Relaxed structures: amorphous Hf43Zr31Al14Si12 oxide

A learned potential made each cell by melting and quenching, and DFT then relaxed it at 0 K.

A cell of the glass, with its volume free (Al4Hf15O66Si4Zr11), relaxed in r2SCAN+rVV10:
100
Lattice="10.7746 0 0 0 10.7746 0 0 0 10.7746" pbc="T T T"
O 7.799 6.907 0.085
Hf 1.266 9.223 0.203
Zr 10.694 1.267 0.27
Hf 8.682 8.743 0.352
Hf 3.608 0.624 0.622
O 6.622 2.571 0.621
Hf 2.756 6.181 0.611
Zr 5.012 3.841 0.898
O 10.206 9.911 0.913
O 1.651 0.277 1.204
O 8.838 1.44 1.24
O 7.312 10.138 1.187
O 8.811 4.396 1.424
O 2.646 8.111 1.448
O 0.523 2.78 1.458
O 4.097 2.248 1.897
O 4.018 5.301 2.015
O 1.408 5.754 2.178
O 4.375 10.373 2.182
Hf 7.819 2.776 2.327
O 8.247 8.251 2.407
Zr 10.678 4.261 2.528
O 6.239 4.179 2.647
O 9.945 6.381 3.12
O 1.037 8.788 3.135
O 6.656 1.313 3.247
Zr 3.279 8.935 3.191
Zr 7.697 10.242 3.207
Al 0.842 7.034 3.489
Si 8.583 7.163 3.575
Zr 4.484 1.249 3.703
O 9.309 3.175 3.726
Hf 3.038 4.923 3.774
O 9.528 0.325 3.89
O 2.771 0.031 3.979
O 7.417 6.093 3.956
O 2.654 6.955 3.982
O 6.04 9.586 4.031
Hf 0.702 10.555 4.042
O 1.25 4.012 4.075
Si 6.357 4.875 4.139
O 3.58 2.918 4.6
O 4.929 5.335 4.766
O 8.849 8.167 4.82
O 0.823 1.563 5.037
O 6.815 3.597 5.019
O 0.523 6.929 5.27
O 3.721 8.658 5.298
Zr 9.644 2.025 5.404
O 5.192 0.856 5.703
O 0.736 9.558 5.718
O 2.66 5.178 5.815
Hf 5.345 9.555 5.912
O 7.98 0.597 5.953
Hf 1.909 3.054 6.021
Zr 2.308 7.331 6.201
Hf 6.643 2.191 6.439
O 6.533 8.099 6.362
Zr 9.882 7.777 6.536
O 0.064 3.565 6.58
O 8.443 2.856 6.999
Zr 4.369 4.861 6.958
O 2.565 1.171 7.22
O 10.344 1.129 7.285
O 6.219 5.533 7.268
O 5.081 2.946 7.497
Si 6.865 6.994 7.477
Hf 1.132 10.528 7.532
O 3.72 6.692 7.648
O 8.461 6.861 7.57
O 2.332 8.868 7.647
O 9.875 9.405 7.635
O 2.666 3.833 7.832
O 0.544 6.77 7.804
Hf 8.648 0.188 7.899
O 4.748 9.905 7.859
O 6.716 1.086 8.268
Zr 4.425 1.139 8.357
Hf 9.895 3.212 8.385
O 6.1 7.611 8.814
Hf 3.921 8.351 8.947
O 9.123 4.661 9.396
Si 0.684 6.705 9.404
O 9.034 1.565 9.478
Al 2.255 3.535 9.522
O 0.706 10.562 9.513
O 0.69 2.651 9.567
O 8.074 9.867 9.578
O 2.075 7.544 9.824
O 3.295 2.028 9.868
O 1.167 5.299 10.083
O 5.281 0.522 10.236
O 3.159 9.817 10.163
Al 6.115 6.703 10.31
O 10.483 7.67 10.347
O 3.5 4.48 10.442
Hf 7.249 0.839 10.519
O 6.354 4.975 10.521
Al 8.167 5.127 10.74
O 4.485 7.158 10.651

A cell of the glass, with its volume free (Al6Hf14O65Si4Zr10), relaxed in r2SCAN+rVV10:
99
Lattice="10.6196 0 0 0 10.6196 0 0 0 10.6196" pbc="T T T"
O 3.125 0.368 0.385
Zr 8.807 4.968 0.549
Si 0.199 7.909 0.508
O 0.573 9.698 0.53
O 10.436 6.23 0.725
O 4.781 3.005 0.776
O 2.238 4.503 0.882
O 6.573 7.744 1.026
O 7.321 2.076 1.091
O 1.734 7.517 1.125
Al 3.502 7.567 1.068
O 10.206 3.665 1.169
O 4.536 6.099 1.195
Al 5.887 9.367 1.189
Si 7.961 0.61 1.281
O 6.751 4.514 1.392
O 1.343 1.714 1.661
Si 6.115 3.005 1.651
O 9.742 8.391 1.757
Si 2.665 0.732 1.863
O 4.362 8.894 1.95
O 6.971 10.3 2.137
O 9.336 0.829 2.157
O 8.382 6.046 2.218
Hf 1.166 5.608 2.286
Hf 6.335 6.229 2.595
Zr 0.113 10.033 2.623
O 3.915 1.186 2.728
O 2.119 10.073 2.793
Hf 10.2 2.602 2.921
O 2.793 6.272 3.129
Al 9.112 7.458 3.143
O 5.867 2.717 3.253
O 0.805 4.045 3.565
O 8.602 3.326 3.746
O 0.017 6.736 3.705
O 7.476 7.543 3.806
O 4.945 7.197 3.96
Zr 4.029 9.189 3.98
Al 4.357 2.108 4.142
O 9.882 9.098 4.208
O 0.462 1.494 4.339
O 3.304 3.523 4.318
O 6.247 5.122 4.461
Zr 3.643 5.581 4.817
Zr 7.136 3.224 4.992
O 3.907 0.351 5.1
O 2.491 8.648 5.082
O 7.485 1 5.228
Hf 1.47 3.086 5.312
O 5.674 9.209 5.309
O 1.761 5.916 5.478
Hf 6.493 7.317 5.542
Hf 0.674 7.664 5.461
O 5.235 2.398 5.794
Zr 8.999 10.385 6.135
Hf 5.774 0.389 6.271
O 8.105 8.496 6.254
O 4.68 6.524 6.442
O 0.451 9.572 6.411
O 2.24 1.651 6.559
O 0.144 3.855 6.6
Hf 2.362 10.225 6.605
O 2.806 4.202 6.71
O 7.856 3.543 6.908
O 10.231 6.656 6.909
O 7.37 6.231 7.086
O 9.813 1.245 7.151
O 1.97 7.403 7.448
O 3.967 9.169 7.519
Hf 3.784 2.719 7.648
Zr 1.303 5.44 7.605
O 7.106 0.337 7.684
O 4.511 0.882 7.941
Zr 8.801 7.573 8.015
Hf 9.621 2.968 8.053
Hf 3.828 7.219 8.148
O 9.072 9.64 8.195
Hf 6.933 4.715 8.343
O 5.231 3.719 8.589
O 1.919 10.369 8.607
O 6.954 8.393 8.86
O 2.843 5.627 9.028
O 0.283 4.304 9.126
Al 7.339 10.091 9.161
O 5.439 6.073 9.278
Zr 0.01 10.333 9.297
O 2.834 2.9 9.394
Hf 3.906 10.204 9.407
O 8.245 3.69 9.478
O 10.531 1.738 9.597
O 8.028 6.205 9.65
O 10.344 8.038 9.556
Al 6.56 7.184 10.015
O 3.858 8.217 10.022
O 5.809 10.216 10.244
Zr 4.068 4.616 10.393
Hf 1.187 3.036 10.519
O 8.442 10.615 10.467

A cell of the glass, with its volume free (Al4Hf15O66Si4Zr11), relaxed in r2SCAN+rVV10:
100
Lattice="10.6437 0 0 0 10.6437 0 0 0 10.6437" pbc="T T T"
O 8.102 1.702 0.133
O 1.962 4.374 0.051
O 4.301 6.547 0.062
Zr 8.636 7.759 0.166
Zr 4.801 0.861 0.658
O 9.387 3.985 0.87
O 1.439 9.376 1.038
O 10.147 0.426 1.157
O 1.809 6.577 1.16
Hf 3.286 7.973 1.337
O 6.566 10.084 1.34
Zr 5.755 5.826 1.392
Al 1.063 1.485 1.5
O 3.972 4.619 1.568
O 2.831 1.811 1.725
O 7.689 6.548 1.708
O 9.134 8.906 1.706
Al 2.236 4.927 1.778
O 4.062 9.981 1.94
Hf 8.198 0.427 1.971
O 5.402 1.824 2.274
Si 9.409 3.388 2.345
O 5.114 7.536 2.288
Al 0.073 9.63 2.272
O 8.136 2.397 2.725
O 0.071 2.465 2.664
O 6.343 4.648 2.905
O 1.333 0.256 2.976
Hf 5.842 9.244 3.044
O 1.385 4.685 3.265
O 2.775 7.853 3.253
Zr 3.427 0.944 3.408
O 9.233 4.613 3.401
O 9.445 10.527 3.625
O 0.254 8.497 3.717
O 6.908 0.261 3.791
Hf 6.357 2.853 3.791
Hf 7.743 6.041 3.792
O 7.272 8.068 4.059
Si 1.658 7.988 4.346
Hf 0.238 1.077 4.534
O 4.6 9.998 4.489
O 4.534 2.34 4.58
Zr 0.145 4.919 4.82
O 9.336 6.678 4.827
O 2.184 1.536 4.989
Zr 9.075 8.773 5.092
O 6.978 4.628 5.183
O 1.369 6.622 5.199
O 10.124 2.726 5.317
O 2.11 9.059 5.508
Al 6.67 0.399 5.564
O 7.225 2.081 5.6
O 4.178 4.754 5.876
O 4.075 7.297 5.982
O 10.501 10.427 6.024
Hf 3.184 2.994 6.055
O 1.629 4.291 6.169
O 7.637 9.724 6.246
Hf 4.146 9.209 6.301
O 9.483 4.729 6.638
Hf 2.745 6.036 6.656
O 5.411 0.272 6.851
Zr 8.764 2.72 6.873
Hf 5.956 4.551 6.879
O 9.849 8.135 6.983
O 7.267 6.471 7.225
Hf 0.967 9.258 7.265
O 4.798 2.846 7.375
O 2.933 10.172 7.578
O 5.549 8.503 7.706
O 2.349 2.21 7.827
O 1.68 7.396 7.795
Zr 9.356 6.261 7.887
O 8.404 0.902 7.994
O 7.347 3.626 8.067
Si 6.182 7.113 8.284
Hf 4.109 1.116 8.353
O 5.225 5.786 8.402
Zr 7.101 9.954 8.402
O 2.784 5.043 8.534
O 9.804 2.793 8.743
O 0.268 5.196 8.748
Zr 1.167 3.383 9.036
O 0.693 10.123 9.135
O 5.694 0.293 9.47
O 6.925 7.858 9.543
O 8.421 5.728 9.612
Hf 9.656 0.876 9.742
Hf 1.512 6.49 9.741
O 10.365 7.437 9.846
O 8.604 9.7 9.778
O 2.668 8.319 9.921
O 4.289 2.453 9.993
Hf 8.026 3.787 10.028
Zr 4.126 4.471 10.042
O 3.101 0.225 10.107
Si 1.93 9.754 10.166
O 0.806 1.918 10.413
O 6.205 4.372 10.607

A cell of the glass, with its volume free (Al6Hf15O67Si4Zr10), relaxed in r2SCAN+rVV10:
102
Lattice="10.7477 0 0 0 10.7477 0 0 0 10.7477" pbc="T T T"
O 6.541 9.948 0.096
O 5.547 4.572 0.176
O 6.985 1.825 0.393
O 0.931 1.128 0.477
O 10.594 4.952 0.622
O 9.261 0.133 0.67
O 6.723 6.8 0.714
O 2.758 6.085 0.848
Zr 2.254 8.106 0.808
Hf 5.299 2.777 0.953
O 8.927 8.048 0.981
Hf 0.16 2.977 1.105
Zr 8.803 6.003 1.11
O 3.625 1.513 1.242
Zr 4.678 6.086 1.445
Hf 7.053 8.685 1.428
O 4.302 8.218 1.536
Hf 10.376 9.5 1.768
Hf 7.967 0.99 2.002
O 0.639 7.317 2.046
O 1.747 9.6 2.103
O 9.177 2.743 2.23
O 4.062 4.118 2.168
O 7.604 4.95 2.262
Zr 2.175 0.757 2.535
O 1.541 2.973 2.671
O 10.724 0.638 2.767
O 6.209 2.371 2.803
O 8.452 9.747 2.794
O 6.223 10.564 2.846
Si 3.016 3.523 3.241
O 9.223 6.71 3.302
O 6.536 7.96 3.346
O 4.171 6.516 3.442
O 3.78 10.484 3.396
Al 5.06 1.055 3.564
Si 0.035 7.169 3.564
Hf 4.451 8.579 3.645
Hf 7.813 3.628 3.75
O 3.658 2.144 3.829
O 0.029 8.75 4.009
O 8.297 1.302 4.059
Al 7.714 6.937 4.192
Zr 10.371 1.865 4.412
O 1.591 0.955 4.541
O 2.682 4.344 4.543
O 0.722 6.157 4.599
Hf 7.256 10.039 4.604
O 9.595 3.804 4.688
O 7.204 5.407 4.821
O 2.724 8.291 4.751
Hf 2.89 6.226 5.138
O 5.77 0.893 5.187
Hf 1.349 9.761 5.28
O 5.397 9.173 5.377
O 8.061 8.231 5.457
O 7.079 3.066 5.646
O 10.297 0.274 5.663
Zr 2.638 2.037 6.102
O 0.803 2.949 6.088
Si 6.734 1.616 6.286
O 4.27 3.112 6.348
O 3.007 10.733 6.311
O 7.785 0.318 6.391
Hf 0.115 4.869 6.446
O 4.436 6.26 6.365
O 9.286 6.246 6.514
Zr 7.415 4.855 6.808
Al 4.398 9.704 6.82
O 1.832 5.873 6.852
Si 8.373 7.537 6.961
O 0.583 9.115 6.97
Hf 9.563 10.427 7.416
O 8.975 3.844 7.515
O 7.1 6.789 7.583
O 3.283 8.576 7.653
O 6.292 2.013 7.778
O 8.938 8.644 7.945
O 5.487 10.246 8.048
O 2.735 2.046 8.18
Zr 4.561 3.29 8.247
Hf 3.747 6.673 8.157
O 6.095 4.642 8.345
O 0.189 4.906 8.619
O 0.295 0.213 8.762
Zr 1.54 9.161 8.791
O 8.518 0.597 8.913
O 3.256 4.781 8.885
Al 9.43 4.142 9.19
Zr 6.486 0.522 9.364
O 2.03 7.237 9.486
O 5.001 6.807 9.651
O 4.74 1.94 9.844
Al 6.432 5.747 9.792
Al 9.954 0.901 9.999
Hf 1.639 5.177 10.014
O 8.234 5.253 9.957
O 2.83 10.128 9.994
Hf 2.656 1.378 10.096
O 9.834 2.676 10.096
O 1.904 3.335 10.672
O 0.544 8.938 10.67

A cell of the glass, with its volume free (Al4Hf15O66Si4Zr11), relaxed in r2SCAN+rVV10:
100
Lattice="10.658 0 0 0 10.658 0 0 0 10.658" pbc="T T T"
O 0.002 2.008 0.121
O 7.472 4.454 0.191
O 4.32 8.528 0.247
O 10.142 4.485 0.304
Hf 0.173 6.406 0.265
O 1.894 7.536 0.255
O 2.864 10.633 0.274
Si 5.011 7.079 0.416
Hf 0.244 0.024 0.593
Hf 8.744 2.925 0.809
O 9.015 7.286 0.869
O 2.051 3.78 1.104
O 6.494 7.08 1.087
Zr 4.033 3.958 1.237
O 3.986 6.116 1.227
O 8.986 0.432 1.32
O 6.656 9.991 1.338
Hf 4.626 10.534 1.466
O 4.393 2.028 1.96
O 0.849 9.269 1.991
O 7.189 2.334 2.226
O 0.519 6.517 2.256
Zr 2.382 7.553 2.324
O 1.131 1.015 2.472
O 9.703 2.794 2.627
Zr 7.96 7.342 2.592
Hf 1.081 2.984 2.679
Hf 7.703 0.384 2.848
O 8.41 5.474 2.779
O 3.996 8.868 2.771
O 5.061 4.388 3.025
O 5.504 0.212 3.371
Hf 5.632 2.377 3.644
O 2.544 5.978 3.602
O 7.449 9.128 3.648
O 6.155 6.882 3.864
Zr 0.912 10.116 3.889
Zr 8.834 4.026 4.006
O 0.37 4.416 3.965
O 2.657 3.052 4.051
O 9.443 7.784 4.125
O 9.488 0.228 4.158
Si 5.728 5.336 4.23
O 1.509 8.154 4.227
Hf 5.33 8.909 4.335
Hf 0.302 6.433 4.356
O 7.267 1.487 4.632
O 6.82 4.179 4.646
O 2.677 10.498 4.777
Zr 2.795 4.83 5.183
O 0.708 1.381 5.302
O 4.834 1.804 5.447
O 4.644 5.437 5.402
Zr 8.7 9.22 5.421
Si 9.766 1.263 5.521
O 9.296 5.442 5.529
Hf 2.777 1.683 5.641
O 9.346 2.813 5.606
O 4.056 8.512 5.746
O 6.586 9.616 5.922
O 0.176 9.468 6.131
O 1.325 5.857 6.169
O 8.828 0.472 6.583
Zr 6.584 1.213 6.639
Hf 2.502 9.258 6.65
O 2.908 3.448 6.774
Hf 8.993 4.234 7.122
O 8.504 8.4 7.2
O 2.658 0.562 7.276
O 5.973 7.264 7.286
O 7.487 2.874 7.401
Al 6.773 8.785 7.659
O 5.288 4.594 7.822
O 1.368 7.965 7.81
Al 1.755 6.282 7.853
O 3.465 6.317 7.856
Si 5.041 6.204 8.004
O 5.055 2.002 8.105
O 10.455 3.462 8.114
Al 3.948 3.423 8.24
O 6.631 10.523 8.181
Zr 10.227 8.914 8.304
O 7.875 5.224 8.483
O 3.51 9.356 8.548
Hf 3.724 0.69 9.112
O 2.655 2.508 9.222
Zr 6.636 3.582 9.209
O 9.781 7.139 9.24
O 1.32 5.426 9.32
O 7.165 8.472 9.455
O 5.48 6.385 9.638
O 1.032 9.674 9.649
Hf 0.917 3.461 9.718
O 9.364 10.169 9.664
O 7.717 1.971 9.996
Hf 7.786 6.655 9.99
O 4.719 3.727 10.083
Al 2.652 8.927 10.08
Zr 7.394 10.524 10.153
O 5.308 0.549 10.336

A cell of the glass, with its volume free (Al4Hf14O66Si5Zr11), relaxed in r2SCAN+rVV10:
100
Lattice="10.72 0 0 0 10.72 0 0 0 10.72" pbc="T T T"
O 2.813 2.063 0.024
O 6.91 6.262 0.019
O 5.476 8.737 0.283
Hf 8.799 5.553 0.387
O 10.651 8.972 0.354
Hf 1.99 0.184 0.613
O 5.284 3.637 0.657
O 4.215 0.181 0.884
O 3.21 7.469 1.049
O 7.562 10.026 1.246
Hf 5.037 6.637 1.394
O 8.85 7.494 1.446
Hf 4.123 2.209 1.584
O 8.725 2.57 1.566
Hf 9.101 0.59 1.817
O 0.378 0.98 1.852
Si 10.222 8.357 1.862
Zr 6.946 3.405 1.974
O 5.989 1.501 2.141
Hf 5.706 9.959 2.133
O 8.502 5.023 2.224
O 1.808 9.648 2.312
O 0.533 7.251 2.354
O 6.397 7.827 2.392
O 6.087 5.257 2.593
O 2.734 1.377 2.842
O 9.845 9.623 2.788
Zr 2.428 7.781 2.966
O 3.949 6.362 3.149
Al 1.311 0.354 3.201
O 4.089 3.427 3.327
Zr 7.733 6.53 3.424
O 4.131 9.248 3.41
O 8.648 1.062 4.004
O 7.081 3.331 4.036
O 6.492 10.103 4.007
Hf 4.918 4.995 4.371
O 8.571 8.137 4.433
O 9.592 5.753 4.542
O 1.15 3.457 4.553
Zr 2.919 2.419 4.796
O 1.637 7.449 4.842
O 1.489 0.62 4.892
Si 7.772 2.164 4.864
O 6.592 6.052 5.054
Hf 8.255 10.007 5.136
Zr 4.815 9.698 5.234
Hf 10.475 4.347 5.536
O 4.221 0.9 5.644
O 3.388 5.602 5.584
O 10.563 9.503 5.625
Zr 10.158 7.442 5.703
O 6.862 1.332 5.877
O 8.893 2.887 5.913
O 4.732 3.502 5.896
O 4.628 7.805 5.915
Si 1.218 10.295 6.147
Al 2.878 7.394 6.159
O 2.522 9.317 6.3
O 6.672 9.275 6.349
O 0.505 5.827 6.691
O 2.474 2.867 6.797
Zr 6.473 7.166 6.907
O 8.577 7.236 6.854
O 8.708 10.559 7.076
Zr 5.295 1.881 7.202
O 0.898 0.625 7.361
Zr 3.506 4.677 7.364
Si 8.515 3.189 7.548
O 9.452 4.509 7.595
O 5.504 5.614 7.806
O 2.726 6.593 7.806
O 6.947 3.295 7.858
Al 7.373 9.76 8.003
O 3.725 0.853 8.304
O 0.14 8.931 8.416
O 6.177 0.301 8.459
O 4.33 8.567 8.485
O 9.264 2.214 8.583
Zr 9.979 0.138 8.746
Hf 2.187 2.022 8.688
O 4.488 3.289 8.652
Hf 0.322 5.318 8.72
O 6.801 8.149 8.691
O 1.828 4.12 8.791
O 8.484 9.627 9.453
Zr 4.58 10.157 9.519
Hf 5.857 4.529 9.554
O 9.468 6.925 9.675
Hf 3.171 7.459 9.655
Si 10.687 8.046 9.716
O 0.913 0.871 9.774
O 1.147 6.903 9.82
O 2.62 9.455 10.105
O 4.418 5.901 10.197
O 10.176 4.241 10.292
Al 9.139 2.706 10.43
O 7.684 3.864 10.427
O 9.291 0.952 10.587
Hf 7.454 8.367 10.651
